Relaxed structures: P42/mnm RuO2(110) on P42/mnm IrO2(110)

1 cell of RuO2(110) on 1 of IrO2(110), with [001] along [001]; the film is strained by +1.6% and +0.0% in the plane and −0.4% along its normal. The learned potential PET-MAD placed the film on the substrate, for up to three pairs of terminations. DFT then relaxed up to 6 Å on each side of the interface, with the rest of the substrate held and the rest of the film rigid, and the same atoms of each slab alone.

The strained slab of P42/mnm RuO2(110) alone (16 O and 8 Ru atoms), relaxed in r2SCAN+rVV10:
24
Lattice="3.1588 0 0 0 6.3217 0 0 0 25.6" pbc="T T F"
O 0.002 6.315 6.938
Ru 1.582 6.315 7.994
O 1.582 1.956 8.06
O 1.582 4.352 8.06
Ru 0.002 3.154 8.194
O 0.002 6.315 9.297
O 0.002 3.154 10.048
O 1.582 1.211 11.221
Ru 1.582 3.153 11.244
O 1.582 5.095 11.221
Ru 0.003 6.314 11.211
O 0.002 3.154 12.442
O 0.002 6.314 13.157
O 1.583 1.94 14.374
Ru 0.004 3.156 14.387
O 1.583 4.369 14.374
Ru 1.581 6.315 14.363
O 0.001 6.314 15.563
O 0.005 3.155 16.323
Ru 0.002 6.317 17.431
O 1.582 1.189 17.573
Ru 1.58 3.155 17.603
O 1.58 5.124 17.573
O 3.158 3.158 18.675
